Relaxed point defects in YTm2SiO5N (Cmc21)

Each is one defect in a periodic cell, named by the atoms that it adds and removes. Nearby atoms may have rearranged, and its site needn't be the most stable one. Unless it was free, the lattice is the bulk crystal's, which may come from another functional.

One interstitial Cu atom (CuN8O40Si8Tm16Y8, charge +1), loosely relaxed in r2SCAN:
81
Lattice="-8.6478 0 5.2459 -8.6478 0 -5.2459 0 -11.0494 0" pbc="T T T"
Si -8.728 -3.476 -4.763
N -8.704 -5.035 -4.161
O -10.001 -2.67 -4.064
O -7.452 -2.727 -3.961
O -7.242 -10.988 -3.804
O -10.011 -10.917 -3.828
O -8.642 -7.935 -3.814
Y -12.971 -6.678 -2.609
Y -4.321 -6.589 -2.589
Y -8.679 -1.171 -2.595
Tm -11.316 -9.936 -2.539
Tm -5.96 -9.97 -2.397
Tm -10.272 -4.49 -2.42
Tm -7.062 -4.465 -2.375
Si -12.97 -2.179 -2.26
Si -8.651 -7.662 -2.166
Si -4.323 -2.126 -2.195
N -12.971 -0.537 -1.993
N -4.323 -0.563 -1.572
O -9.947 -8.446 -1.454
N -8.648 -6.095 -1.546
O -14.254 -2.902 -1.463
O -11.687 -2.902 -1.462
O -5.622 -2.902 -1.479
O -3.023 -2.902 -1.48
O -7.368 -8.444 -1.424
O -4.322 -8.622 -1.246
O -14.361 -5.69 -1.163
O -11.577 -5.69 -1.163
O -5.729 -5.671 -1.159
O -2.917 -5.671 -1.159
O -10.081 -0.199 -1.191
O -7.289 -0.176 -1.181
O -12.969 -8.607 -1.143
O -8.689 -3.16 -1.146
Cu -12.974 -10.852 -0.392
Y -17.249 -9.926 -0.005
Y -8.692 -9.924 -0.004
Y -12.971 -4.41 0.009
Y -4.322 -4.388 0.019
Tm -15.713 -6.567 0.224
Tm -10.226 -6.568 0.226
Tm -7.024 -6.643 0.211
Tm -1.621 -6.641 0.209
Tm -14.842 -1.378 0.231
Tm -11.103 -1.374 0.233
Tm -5.93 -1.094 0.167
Tm -2.715 -1.094 0.168
Si -4.322 -8.909 0.392
Si -12.969 -8.688 0.532
Si -8.567 -3.475 0.483
N -4.322 -10.483 0.939
N -8.589 -5.034 1.085
O -5.611 -8.159 1.163
O -3.034 -8.158 1.163
O -14.287 -7.985 1.218
O -11.652 -7.984 1.219
O -7.294 -2.669 1.184
N -12.968 -10.228 1.27
O -9.843 -2.726 1.285
O -10.051 -10.987 1.442
O -7.281 -10.917 1.417
O -8.651 -7.935 1.433
O -4.323 -2.455 1.355
O -12.972 -2.353 1.385
O -5.703 -5.4 1.454
O -2.942 -5.4 1.455
O -14.386 -5.288 1.455
O -11.554 -5.287 1.453
Tm -5.978 -9.936 2.706
Y -8.614 -1.168 2.652
Tm -7.019 -4.493 2.827
Tm -11.332 -9.968 2.851
Tm -10.233 -4.467 2.872
Si -8.641 -7.662 3.081
N -8.644 -6.095 3.7
O -9.923 -8.444 3.823
O -7.344 -8.445 3.793
O -8.604 -3.16 4.1
O -10.006 -0.176 4.066
O -7.212 -0.199 4.055

One interstitial Cu atom (CuN8O40Si8Tm16Y8, charge +3), loosely relaxed in r2SCAN:
81
Lattice="-8.6478 0 5.2459 -8.6478 0 -5.2459 0 -11.0494 0" pbc="T T T"
Y -8.654 -9.909 -5.201
Si -8.678 -3.497 -4.729
N -8.68 -5.053 -4.127
O -9.952 -2.717 -3.981
O -7.414 -2.719 -3.938
O -10.021 -10.956 -3.78
O -7.295 -10.956 -3.752
O -8.689 -7.938 -3.777
Y -12.97 -6.71 -2.543
Y -8.681 -1.189 -2.52
Tm -11.16 -9.851 -2.445
Tm -6.008 -9.911 -2.426
Tm -10.278 -4.486 -2.416
Tm -7.057 -4.459 -2.35
N -12.971 -0.353 -2.431
Si -12.971 -2.063 -2.314
Si -8.647 -7.62 -2.142
Si -4.323 -2.055 -2.069
N -8.64 -6.063 -1.515
O -14.243 -2.74 -1.45
O -11.698 -2.739 -1.45
N -4.323 -0.341 -1.525
O -4.322 -8.562 -1.404
O -9.934 -8.384 -1.383
O -7.369 -8.424 -1.42
O -5.619 -2.821 -1.394
O -3.025 -2.821 -1.395
O -12.97 -8.623 -1.166
O -7.267 -0.17 -1.151
O -5.727 -5.664 -1.15
O -2.917 -5.664 -1.149
O -14.345 -5.646 -1.144
O -11.596 -5.646 -1.144
O -8.677 -3.161 -1.109
O -10.068 -0.152 -1.125
Cu -12.972 -10.866 -0.694
N -4.323 -10.822 -0.062
Y -8.639 -9.91 0.045
Y -12.97 -4.343 0.012
Y -4.323 -4.454 0.065
Si -4.323 -9.055 0.157
Tm -7.033 -6.67 0.198
Tm -1.612 -6.671 0.198
Tm -15.697 -6.556 0.244
Tm -10.243 -6.555 0.243
Tm -6.062 -1.222 0.245
Tm -2.582 -1.222 0.245
Tm -14.814 -1.287 0.339
Tm -11.128 -1.285 0.341
Si -12.97 -8.772 0.508
Si -8.616 -3.497 0.516
N -12.968 -10.395 1.079
O -5.587 -8.474 1.058
O -3.058 -8.474 1.058
N -8.613 -5.053 1.118
O -14.282 -8.063 1.209
O -11.659 -8.061 1.209
O -9.88 -2.718 1.306
O -7.342 -2.716 1.265
O -4.322 -2.531 1.339
O -9.997 -10.955 1.495
O -7.272 -10.956 1.466
O -8.604 -7.938 1.469
O -5.713 -5.523 1.482
O -2.932 -5.523 1.481
O -14.377 -5.267 1.456
O -11.564 -5.267 1.456
O -12.971 -2.19 1.535
Y -12.97 -6.565 2.621
Y -8.612 -1.19 2.725
Tm -11.285 -9.911 2.821
Tm -6.134 -9.85 2.801
Tm -7.016 -4.486 2.829
Tm -10.235 -4.458 2.895
Si -8.646 -7.62 3.104
N -8.653 -6.063 3.731
O -9.923 -8.423 3.826
O -7.358 -8.383 3.863
O -8.616 -3.16 4.137
O -10.026 -0.17 4.095
O -7.225 -0.152 4.12

One interstitial Cu atom (CuN8O40Si8Tm16Y8, charge +2, atomic moments summing to 0.7 μB), loosely relaxed in r2SCAN:
81
Lattice="-8.6478 0 5.2459 -8.6478 0 -5.2459 0 -11.0494 0" pbc="T T T"
Y -8.621 -9.918 -5.23
Si -8.706 -3.481 -4.758
N -8.689 -5.037 -4.149
O -9.983 -2.683 -4.048
O -7.433 -2.719 -3.961
O -7.266 -10.976 -3.782
O -10.018 -10.934 -3.823
O -8.652 -7.938 -3.794
Y -12.97 -6.666 -2.577
Y -4.323 -6.602 -2.595
Y -8.691 -1.181 -2.572
Tm -11.211 -9.882 -2.508
Tm -5.966 -9.974 -2.402
Tm -10.275 -4.475 -2.416
Tm -7.054 -4.475 -2.371
Si -12.971 -2.125 -2.31
Si -4.322 -2.126 -2.179
N -12.971 -0.43 -2.237
Si -8.632 -7.648 -2.15
N -4.323 -0.536 -1.594
N -8.645 -6.086 -1.53
O -5.621 -2.896 -1.467
O -3.023 -2.896 -1.467
O -14.246 -2.806 -1.471
O -11.695 -2.805 -1.471
O -9.931 -8.426 -1.422
O -7.355 -8.441 -1.413
O -4.322 -8.646 -1.244
O -14.363 -5.655 -1.152
O -11.58 -5.656 -1.151
O -5.727 -5.688 -1.154
O -2.915 -5.687 -1.155
O -10.089 -0.172 -1.167
O -7.288 -0.177 -1.176
O -12.97 -8.608 -1.148
O -8.687 -3.161 -1.142
Cu -12.971 -10.831 -0.583
Y -8.672 -9.92 0.012
Y -12.97 -4.377 0.022
Y -4.323 -4.417 0.022
Tm -15.701 -6.573 0.233
Tm -10.24 -6.572 0.231
Tm -7.035 -6.636 0.219
Tm -1.609 -6.638 0.221
Tm -5.969 -1.153 0.165
Tm -2.676 -1.153 0.165
Tm -14.816 -1.329 0.291
Tm -11.125 -1.328 0.292
Si -4.323 -8.901 0.379
Si -12.97 -8.744 0.526
Si -8.587 -3.481 0.487
N -4.323 -10.581 0.743
N -8.604 -5.038 1.096
N -12.97 -10.345 1.158
O -5.605 -8.211 1.179
O -3.041 -8.211 1.179
O -14.283 -8.05 1.232
O -11.657 -8.049 1.232
O -7.31 -2.683 1.196
O -9.86 -2.719 1.283
O -4.323 -2.485 1.324
O -7.275 -10.934 1.424
O -12.971 -2.345 1.404
O -10.026 -10.975 1.465
O -8.641 -7.938 1.452
O -5.708 -5.422 1.467
O -2.937 -5.422 1.466
O -14.376 -5.307 1.457
O -11.564 -5.307 1.459
Tm -6.08 -9.882 2.738
Y -8.602 -1.185 2.672
Tm -11.327 -9.975 2.844
Tm -7.021 -4.472 2.829
Tm -10.236 -4.472 2.874
Si -8.661 -7.648 3.096
N -8.648 -6.086 3.716
O -9.937 -8.442 3.832
O -7.362 -8.426 3.824
O -8.606 -3.161 4.105
O -10.003 -0.177 4.069
O -7.206 -0.172 4.078

One interstitial Cu atom (CuN16O80Si16Tm32Y16, charge -1), loosely relaxed in r2SCAN:
161
Lattice="8.6478 0 10.4919 -8.6478 0 10.4919 8.6478 -11.0494 0" pbc="T T T"
O 5.617 -8.136 1.165
O 1.319 -2.638 1.176
Y 4.34 -6.656 2.621
Y 0.013 -1.153 2.637
Tm 5.928 -9.968 2.804
Tm 1.625 -4.449 2.824
O 7.33 -8.386 3.745
O 3.059 -2.928 3.776
O 4.327 -8.666 4.045
O 5.731 -5.664 4.049
O -0.075 -3.197 3.961
O -1.43 -0.18 4.03
O 2.935 -5.7 4.058
O 1.375 -0.162 4.081
Y 8.568 -9.868 5.187
Y 4.348 -4.375 5.236
Tm 7.044 -6.595 5.434
Tm -2.742 -1.079 5.434
Tm 1.605 -6.591 5.452
Si -0.067 -3.447 5.614
Tm 2.666 -1.066 5.573
Si 4.314 -8.922 5.694
O 1.248 -2.681 6.195
N 4.29 -10.489 6.308
N 12.985 -10.495 6.341
N -0.039 -4.993 6.293
N 8.678 -4.973 6.297
O 5.614 -8.15 6.409
O 3.028 -8.133 6.42
O -1.324 -2.636 6.376
O 7.169 -10.866 6.641
O 9.871 -10.629 6.643
O 8.626 -7.854 6.654
O 5.737 -5.39 6.679
O 2.936 -5.343 6.675
O 4.621 -2.5 6.653
Y -0.057 -1.106 7.791
Y 4.325 -6.66 7.865
Tm 11.322 -9.942 8.016
Tm 1.65 -4.383 8.05
Tm 2.712 -9.968 8.073
Tm 5.921 -9.956 8.07
Tm 7.071 -4.465 8.054
Tm -1.592 -4.449 8.064
Si 0.002 -7.637 8.318
Si 8.644 -7.629 8.306
Si 4.499 -2.183 8.298
Si -4.311 -2.117 8.315
Cu 2.44 -1.434 8.261
N 0.009 -6.065 8.926
N 8.658 -6.064 8.931
N -4.317 -0.55 8.931
O 1.296 -8.419 9.04
O 7.351 -8.408 9.033
O 9.929 -8.399 9.045
O -3.013 -2.893 9.036
N 4.473 -0.618 9.025
O 5.793 -2.919 9.071
O 3.265 -3.068 9.17
O 4.316 -8.679 9.293
O 12.967 -8.684 9.299
O -2.92 -5.674 9.308
O 2.935 -5.703 9.296
O 5.738 -5.707 9.3
O 11.594 -5.679 9.312
O 8.699 -3.161 9.292
O 0.014 -3.144 9.28
O -7.229 -0.154 9.319
O 7.31 -0.152 9.33
O -1.399 -0.129 9.296
O 1.393 -0.105 9.429
Y 0.03 -9.901 10.504
Y 8.641 -9.891 10.509
Y -4.31 -4.376 10.496
Y 4.375 -4.435 10.523
Tm -1.598 -6.595 10.686
Tm 1.625 -6.598 10.679
Tm 7.054 -6.628 10.686
Tm 10.267 -6.602 10.687
Tm -5.918 -1.083 10.702
Tm -2.699 -1.077 10.685
Tm 5.997 -1.111 10.706
Tm 2.781 -1.018 10.849
Si 4.321 -8.943 10.943
Si 12.967 -8.921 10.948
Si 0.026 -3.386 10.931
Si 8.679 -3.421 10.939
N 0.024 -4.956 11.549
N 4.327 -10.511 11.558
N 12.976 -10.476 11.602
N 8.67 -4.991 11.552
O 3.032 -8.16 11.669
O 5.621 -8.172 11.663
O 11.678 -8.14 11.677
O -1.269 -2.614 11.658
O 1.316 -2.605 11.672
O 7.386 -2.647 11.669
O 1.411 -10.904 11.943
O 7.257 -10.901 11.933
O 15.927 -10.88 11.936
O 0.006 -7.88 11.891
O 8.657 -7.9 11.921
O -2.911 -5.358 11.926
O 2.951 -5.387 11.937
O 5.748 -5.434 11.945
O 11.595 -5.365 11.928
O -4.304 -2.364 11.909
O 4.357 -2.379 11.939
O 10.041 -10.855 11.999
Y 4.329 -6.695 13.133
Y 0.004 -1.133 13.134
Tm 5.934 -9.983 13.318
Tm 7.046 -4.468 13.308
Tm -1.594 -4.428 13.305
Tm 1.626 -4.448 13.308
Tm 2.713 -10.001 13.354
Tm 11.357 -9.938 13.372
Si 0.001 -7.622 13.538
Si 8.646 -7.647 13.571
Si -4.315 -2.112 13.568
Si 4.329 -2.129 13.583
N 0.009 -6.061 14.166
N 8.649 -6.081 14.182
N 4.307 -0.557 14.188
N -4.316 -0.547 14.192
O 1.282 -8.415 14.267
O 7.35 -8.425 14.29
O 9.934 -8.42 14.311
O -3.001 -2.886 14.268
O 3.031 -2.907 14.295
O 5.614 -2.914 14.301
O 4.338 -8.687 14.545
O 0.035 -3.148 14.528
O 2.936 -5.686 14.556
O 5.714 -5.689 14.562
O -1.378 -0.146 14.557
O 1.39 -0.148 14.587
Y 4.327 -4.39 15.747
Y 8.636 -9.906 15.765
Tm 1.618 -6.608 15.938
Tm 7.034 -6.61 15.945
Tm -2.711 -1.084 15.937
Tm 2.707 -1.078 15.953
Si 4.348 -8.935 16.198
Si 0.045 -3.403 16.179
O 5.638 -8.153 16.924
O 3.059 -8.131 16.901
O -1.221 -2.607 16.904
O 1.345 -2.642 16.913
O 7.254 -10.901 17.198
O 10.032 -10.895 17.195
O 8.653 -7.899 17.161
O 2.941 -5.38 17.181
O 5.715 -5.372 17.186
O 4.326 -2.374 17.159
Y 4.335 -6.675 18.369
Y 0.009 -1.152 18.377
Tm 5.935 -9.994 18.599
Tm 1.63 -4.445 18.562
O 7.361 -8.415 19.543
O 3.052 -2.903 19.537

One interstitial Cu atom (CuN16O80Si16Tm32Y16, atomic moments summing to 0.8 μB), relaxed in r2SCAN:
161
Lattice="8.6478 0 10.4919 -8.6478 0 10.4919 8.6478 -11.0494 0" pbc="T T T"
O 5.626 -8.142 1.16
O 1.323 -2.634 1.182
Y 4.347 -6.661 2.618
Y 0.022 -1.147 2.639
Tm 5.942 -9.965 2.808
Tm 1.635 -4.445 2.827
O 7.344 -8.399 3.761
O 3.055 -2.906 3.802
O 4.335 -8.669 4.042
O 5.738 -5.673 4.049
O -0.021 -3.176 4.008
O -1.408 -0.167 4.042
O 2.947 -5.694 4.056
O 1.395 -0.153 4.082
Y 8.595 -9.877 5.208
Y 4.358 -4.389 5.241
Tm 1.622 -6.607 5.44
Tm 7.05 -6.603 5.431
Tm -2.737 -1.077 5.427
Tm 2.703 -1.06 5.513
Si 4.323 -8.931 5.692
Si -0.019 -3.428 5.657
N 4.301 -10.499 6.303
N 12.975 -10.49 6.334
N -0.009 -4.985 6.306
N 8.686 -4.978 6.297
O 1.282 -2.651 6.322
O 5.621 -8.158 6.41
O 3.035 -8.147 6.417
O -1.301 -2.629 6.391
O 4.578 -2.471 6.644
O 7.18 -10.87 6.653
O 9.907 -10.731 6.668
O 8.643 -7.872 6.659
O 2.948 -5.374 6.677
O 5.748 -5.391 6.681
Y -0.116 -1.121 7.815
Y 4.342 -6.673 7.867
Tm 11.324 -9.884 8.009
Tm 2.711 -9.974 8.07
Tm 5.915 -9.954 8.073
Tm 1.622 -4.481 8.06
Tm 7.093 -4.484 8.058
Tm -1.596 -4.449 8.07
Si 0.004 -7.651 8.317
Si 8.645 -7.632 8.309
Si 4.538 -2.216 8.289
Si -4.304 -2.115 8.314
Cu 2.438 -1.413 8.265
N 0.01 -6.08 8.931
N 8.665 -6.068 8.934
N -4.315 -0.548 8.933
O 1.295 -8.433 9.042
O 7.356 -8.412 9.037
O 9.933 -8.409 9.044
O 3.245 -3.101 9.006
O -3.002 -2.885 9.036
N 4.415 -0.653 8.981
O 5.802 -2.933 9.08
O 4.322 -8.683 9.293
O 12.969 -8.692 9.29
O -2.915 -5.673 9.31
O 2.941 -5.735 9.308
O 5.744 -5.709 9.303
O 11.599 -5.682 9.313
O 8.704 -3.162 9.293
O 0.032 -3.147 9.276
O -7.237 -0.161 9.316
O 7.285 -0.159 9.319
O -1.403 -0.126 9.304
O 1.405 -0.147 9.377
Y 0.022 -9.91 10.499
Y 8.646 -9.894 10.503
Y -4.306 -4.375 10.497
Y 4.366 -4.436 10.506
Tm -1.594 -6.599 10.689
Tm 1.627 -6.617 10.697
Tm 7.058 -6.622 10.696
Tm 10.272 -6.598 10.694
Tm -5.919 -1.082 10.698
Tm -2.703 -1.074 10.698
Tm 5.994 -1.112 10.709
Si 4.331 -8.939 10.944
Si 12.976 -8.922 10.942
Si 0.036 -3.387 10.93
Si 8.684 -3.416 10.941
Tm 2.783 -1.007 10.856
N 0.031 -4.956 11.548
N 4.335 -10.507 11.562
N 12.987 -10.482 11.582
N 8.674 -4.984 11.558
O 3.042 -8.16 11.674
O 5.628 -8.164 11.664
O 11.687 -8.143 11.67
O -1.259 -2.613 11.655
O 1.331 -2.603 11.661
O 7.393 -2.637 11.674
O 1.411 -10.9 11.941
O 7.267 -10.893 11.931
O 15.925 -10.891 11.935
O 0.007 -7.891 11.897
O 8.662 -7.902 11.918
O -2.906 -5.36 11.927
O 2.958 -5.385 11.933
O 5.749 -5.404 11.941
O 11.601 -5.364 11.93
O -4.306 -2.366 11.916
O 4.351 -2.383 11.921
O 10.051 -10.843 11.976
Y 4.343 -6.684 13.131
Y 0.013 -1.132 13.127
Tm 2.72 -9.983 13.334
Tm 5.945 -9.973 13.316
Tm 7.059 -4.457 13.314
Tm -1.587 -4.432 13.307
Tm 1.633 -4.45 13.309
Tm 11.369 -9.932 13.367
Si 0.007 -7.631 13.545
Si 8.653 -7.644 13.568
Si -4.31 -2.113 13.571
Si 4.337 -2.128 13.571
N 0.015 -6.066 14.166
N 8.659 -6.077 14.183
N 4.32 -0.555 14.174
N -4.309 -0.546 14.195
O 1.29 -8.419 14.276
O 7.359 -8.421 14.291
O 9.945 -8.417 14.304
O -3.003 -2.893 14.272
O 3.042 -2.906 14.288
O 5.627 -2.906 14.292
O 4.34 -8.681 14.542
O 0.036 -3.147 14.527
O 2.947 -5.682 14.554
O 5.729 -5.682 14.561
O -1.367 -0.145 14.551
O 1.404 -0.147 14.571
Y 4.338 -4.386 15.745
Y 8.653 -9.905 15.756
Tm 1.623 -6.6 15.933
Tm 7.047 -6.606 15.943
Tm -2.69 -1.085 15.927
Tm 2.713 -1.081 15.947
Si 4.348 -8.929 16.191
Si 0.044 -3.407 16.178
O 5.637 -8.152 16.919
O 3.053 -8.137 16.907
O -1.23 -2.618 16.905
O 1.34 -2.64 16.911
O 7.26 -10.899 17.188
O 10.038 -10.902 17.188
O 8.658 -7.902 17.159
O 2.953 -5.377 17.178
O 5.729 -5.369 17.183
O 4.336 -2.372 17.157
Y 4.346 -6.663 18.368
Y 0.013 -1.155 18.371
Tm 5.939 -9.989 18.58
Tm 1.645 -4.442 18.561
O 7.358 -8.426 19.534
O 3.061 -2.904 19.536
